Relaxed crystal structures

CsIr(PO4)2 (C2/m), relaxed in r2SCAN:
{"group": "C2/m", "cell": {"a": 8.107, "b": 5.216, "c": 8.768, "beta": 96.31}, "sites": [["Cs", "2a", 0, 0, 0], ["Ir", "2c", 0, 0, 0.5], ["P", "4i", 0.3742, 0, 0.6762], ["O", "4i", 0.2412, 0, 0.5339], ["O", "4i", 0.3175, 0, 0.8309], ["O", "8j", 0.0114, 0.2616, 0.3427]]}

CsRu2P2 (I4/mmm), relaxed in r2SCAN:
{"group": "I4/mmm", "cell": {"a": 4.039, "c": 14.077}, "sites": [["Cs", "2a", 0, 0, 0], ["Ru", "4d", 0, 0.5, 0.25], ["P", "4e", 0, 0, 0.328]]}

CsTcP (P4/nmm), relaxed in r2SCAN:
{"group": "P4/nmm", "origin": 2, "cell": {"a": 4.144, "c": 9.407}, "sites": [["Tc", "2a", 0.75, 0.25, 0], ["P", "2c", 0.25, 0.25, 0.1199], ["Cs", "2c", 0.25, 0.25, 0.6706]]}

CsLiMoP2 (I-4m2), relaxed in r2SCAN:
{"group": "I-4m2", "cell": {"a": 4.05, "c": 14.836}, "sites": [["Cs", "2a", 0, 0, 0], ["Li", "2c", 0, 0.5, 0.25], ["Mo", "2d", 0, 0.5, 0.75], ["P", "4e", 0, 0, 0.3356]]}

CsLiMoP2 (I-4m2), relaxed in HSE06:
{"group": "I-4m2", "cell": {"a": 4.072, "c": 14.782}, "sites": [["Cs", "2a", 0, 0, 0], ["Li", "2c", 0, 0.5, 0.25], ["Mo", "2d", 0, 0.5, 0.75], ["P", "4e", 0, 0, 0.3346]]}

Cs4TcAg3P4 (P-43m), relaxed in r2SCAN:
{"group": "P-43m", "cell": {"a": 6.985}, "sites": [["Tc", "1a", 0, 0, 0], ["Cs", "4e", 0.6895, 0.6895, 0.6895], ["Ag", "3d", 0.5, 0, 0], ["P", "4e", 0.1926, 0.1926, 0.1926]]}

Cs4Mg2MoP4 (P-42m), relaxed in r2SCAN:
{"group": "P-42m", "cell": {"a": 6.429, "c": 8.517}, "sites": [["Mo", "1a", 0, 0, 0], ["Mg", "2e", 0.5, 0, 0], ["P", "4n", 0.2203, 0.2203, 0.1546], ["Cs", "4n", 0.274, 0.274, 0.6612]]}

Cs4Li2RuP4 (P-42m), relaxed in r2SCAN:
{"group": "P-42m", "cell": {"a": 6.507, "c": 8.088}, "sites": [["Ru", "1a", 0, 0, 0], ["Li", "2e", 0.5, 0, 0], ["P", "4n", 0.206, 0.206, 0.1523], ["Cs", "4n", 0.2839, 0.2839, 0.6756]]}
